Relaxed structures: F-43m SiC(110) on Im-3 CoSb3(110)

4 cells of SiC(110) on 1 of CoSb3(110), with [1-11] along [1-1-1]; the film is strained by +3.7% and +3.7% in the plane and −0.9% along its normal. The learned potential PET-MAD placed the film on the substrate, for up to three pairs of terminations. DFT then relaxed up to 6 Å on each side of the interface, with the rest of the substrate held and the rest of the film rigid, and the same atoms of each slab alone.

The strained slab of F-43m SiC(110) alone (48 C and 48 Si atoms), relaxed in r2SCAN+rVV10:
96
Lattice="7.811 0 0 -2.6037 7.3643 0 0 0 30.24" pbc="T T F"
C 4.758 1.524 6.806
C 2.155 3.365 6.806
C -0.449 5.205 6.806
C 4.757 7.046 6.806
Si 6.533 1.272 6.991
Si 3.93 3.114 6.991
Si 1.326 4.954 6.992
Si -1.279 6.795 6.991
Si 4.051 0.525 8.2
C 2.128 0.565 8.226
C -0.477 2.406 8.226
Si 1.448 2.366 8.201
Si -1.156 4.207 8.201
C 4.731 4.248 8.227
Si 4.052 6.048 8.201
C 2.128 6.089 8.227
C 4.701 1.441 9.785
Si 6.647 1.431 9.793
C 2.097 3.283 9.785
Si 4.044 3.273 9.793
C -0.506 5.123 9.785
Si 1.44 5.114 9.793
Si -1.164 6.955 9.793
C 4.701 6.964 9.785
C 2.106 0.531 11.306
Si 4.052 0.521 11.305
C -0.498 2.372 11.306
Si 1.448 2.363 11.305
Si -1.155 4.204 11.305
C 4.71 4.214 11.306
Si 4.052 6.045 11.305
C 2.106 6.054 11.306
C 4.708 1.449 12.835
Si 6.653 1.438 12.835
C 2.105 3.29 12.835
Si 4.049 3.279 12.835
C -0.499 5.131 12.835
Si 1.446 5.12 12.835
Si -1.158 6.961 12.835
C 4.708 6.972 12.835
C 2.105 0.528 14.359
Si 4.049 0.518 14.359
C -0.499 2.369 14.359
Si 1.446 2.359 14.359
Si -1.158 4.2 14.359
C 4.708 4.21 14.359
Si 4.049 6.041 14.359
C 2.105 6.051 14.359
C 4.708 1.449 15.883
Si 6.653 1.438 15.883
C 2.105 3.29 15.883
Si 4.049 3.279 15.883
C -0.499 5.131 15.883
Si 1.446 5.12 15.883
Si -1.158 6.961 15.883
C 4.708 6.972 15.883
C 2.105 0.528 17.407
Si 4.049 0.518 17.407
C -0.499 2.369 17.407
Si 1.446 2.359 17.407
Si -1.158 4.2 17.407
C 4.708 4.21 17.407
Si 4.049 6.041 17.407
C 2.105 6.051 17.407
Si 6.655 1.442 18.93
C 4.711 1.454 18.931
C 2.107 3.295 18.931
Si 4.051 3.283 18.93
C -0.497 5.136 18.931
Si 1.447 5.124 18.93
Si -1.156 6.965 18.93
C 4.711 6.977 18.931
Si 4.047 0.515 20.433
Si 1.443 2.357 20.433
Si -1.161 4.198 20.433
Si 4.047 6.039 20.433
C 2.1 0.525 20.454
C -0.504 2.366 20.454
C 4.704 4.207 20.454
C 2.1 6.048 20.454
Si 6.652 1.44 22.028
C 4.73 1.483 22.009
C 2.126 3.324 22.009
Si 4.049 3.281 22.028
Si 1.445 5.122 22.028
C -0.478 5.165 22.009
Si -1.159 6.963 22.028
C 4.73 7.006 22.009
Si 3.917 0.336 23.224
Si 1.314 2.177 23.224
Si -1.29 4.018 23.224
Si 3.917 5.859 23.224
C 2.156 0.604 23.417
C -0.448 2.445 23.417
C 4.759 4.286 23.417
C 2.156 6.127 23.417

The interface (48 C, 16 Co, 48 Sb and 48 Si atoms), relaxed in r2SCAN+rVV10:
160
Lattice="7.811 0 0 -2.6037 7.3643 0 0 0 57.6" pbc="T T F"
Co 3.841 5.29 7.123
Sb 1.929 3.842 7.263
Sb 3.52 1.29 7.961
Sb 5.198 3.575 8.055
Sb 0 1.815 8.993
Sb 3.469 6.766 8.993
Sb 0.364 5.242 9.183
Co 1.286 7.354 10.103
Co -1.289 3.678 10.15
Sb 1.655 0.65 11.059
Sb 5.154 5.577 11.078
Sb 5.184 1.85 11.195
Sb 1.691 6.09 12.248
Sb 0.037 3.739 12.258
Sb 3.513 3.039 13.233
Sb 6.902 0.643 13.327
Co 1.302 1.841 13.28
Co 3.905 5.523 13.28
Sb -1.694 4.965 14.341
Sb -0.039 7.306 14.341
Sb 5.246 1.814 15.355
Sb 0.91 3.042 15.455
Sb 2.642 5.493 15.455
Co 3.905 0 16.469
Co -1.302 3.682 16.469
Sb 2.565 1.872 17.483
Sb 4.298 4.322 17.483
Sb -0.039 5.551 17.583
Sb 5.246 0.058 18.597
Sb 6.902 2.399 18.597
Sb -1.694 6.721 19.611
Co 1.302 1.841 19.658
Sb 1.694 4.325 19.705
Co 3.905 5.523 19.658
Sb 3.513 1.283 20.719
Sb 5.169 3.624 20.719
Sb 0.039 5.496 21.733
Sb 0.039 1.811 21.833
Sb 3.513 6.724 21.833
Co 3.905 0 22.847
Co -1.302 3.682 22.847
Sb 1.694 0.64 23.861
Sb 5.169 5.554 23.861
Sb 5.169 1.868 23.96
Sb 0.039 3.74 24.974
Sb 1.694 6.081 24.974
Co 1.302 1.841 26.036
Sb 3.513 3.039 25.988
Co 3.905 5.523 26.036
Sb 6.902 0.643 26.083
Sb -1.693 4.975 27.091
Sb -0.01 7.324 27.089
Sb 5.222 1.872 28.119
Sb 2.646 5.436 28.181
Sb 0.911 2.978 28.274
Co 3.966 0.018 29.218
Co 6.43 3.743 29.265
Sb -0.041 5.598 30.086
Sb 4.19 4.391 30.345
Sb 2.58 1.845 30.39
Sb 3.007 7.168 31.199
Sb 6.726 2.437 31.496
Co 1.117 1.564 32.282
Sb -1.168 6.467 32.408
C 5.962 3.064 33.766
C 3.312 4.864 33.847
Si 2.48 6.507 33.76
Si 5.153 4.782 33.887
C 0.55 6.703 33.89
Si 2.538 1.127 33.989
Si 0.01 2.875 33.987
C 0.676 1.166 34.098
C 5.805 0.21 35.254
Si 5.219 2.05 35.252
C 3.309 2.118 35.344
Si 2.641 3.927 35.29
C 0.701 3.951 35.347
Si 7.75 0.151 35.397
C -1.957 5.719 35.401
Si -0.032 5.734 35.393
C 5.875 2.971 36.83
Si 2.582 6.65 36.843
C 0.637 1.129 36.898
Si 2.596 1.136 36.872
Si 0.003 2.965 36.873
C 3.254 4.826 36.874
Si 5.191 4.793 36.891
C 0.647 6.674 36.888
Si -0.009 0.205 38.41
C 5.857 0.219 38.378
Si 5.205 2.047 38.375
C 3.255 2.068 38.391
C 0.651 3.906 38.394
Si 2.595 3.9 38.391
C -1.952 5.736 38.407
Si -0.01 5.736 38.405
C 0.651 1.141 39.922
Si 2.595 1.131 39.922
Si -0.008 2.972 39.922
C 5.858 2.982 39.922
C 3.254 4.823 39.922
Si 5.199 4.813 39.922
C 0.651 6.665 39.922
Si 2.595 6.654 39.922
Si -0.008 0.21 41.446
C 5.858 0.221 41.446
C 3.254 2.062 41.446
Si 5.199 2.051 41.446
C 0.651 3.903 41.446
Si 2.596 3.892 41.446
C -1.953 5.744 41.446
Si -0.008 5.733 41.446
C 0.651 1.141 42.97
Si 2.595 1.131 42.97
Si -0.008 2.972 42.97
C 5.858 2.982 42.97
C 3.254 4.823 42.97
Si 5.199 4.813 42.97
C 0.651 6.665 42.97
Si 2.595 6.654 42.97
Si -0.008 0.21 44.494
C 5.858 0.221 44.494
C 3.254 2.062 44.494
Si 5.199 2.051 44.494
C 0.651 3.903 44.494
Si 2.596 3.892 44.494
C -1.953 5.744 44.494
Si -0.008 5.733 44.494
C 0.653 1.147 46.018
Si 2.597 1.134 46.017
Si -0.007 2.975 46.017
C 5.86 2.988 46.018
C 3.257 4.829 46.018
Si 5.201 4.816 46.017
C 0.653 6.67 46.018
Si 2.597 6.657 46.017
Si -0.011 0.208 47.519
C 5.854 0.218 47.541
Si 5.196 2.049 47.519
C 3.25 2.059 47.541
C 0.646 3.9 47.541
Si 2.593 3.89 47.519
C -1.958 5.741 47.541
Si -0.011 5.731 47.519
Si 2.595 1.132 49.115
C 0.672 1.175 49.096
Si -0.009 2.973 49.115
C 5.88 3.017 49.096
Si 5.198 4.814 49.115
C 3.276 4.858 49.096
C 0.672 6.699 49.096
Si 2.595 6.656 49.115
Si 7.671 0.029 50.31
Si 5.067 1.87 50.31
Si 2.463 3.711 50.31
Si -0.14 5.552 50.31
C 5.909 0.296 50.504
C 3.305 2.137 50.504
C 0.702 3.978 50.504
C -1.902 5.819 50.504
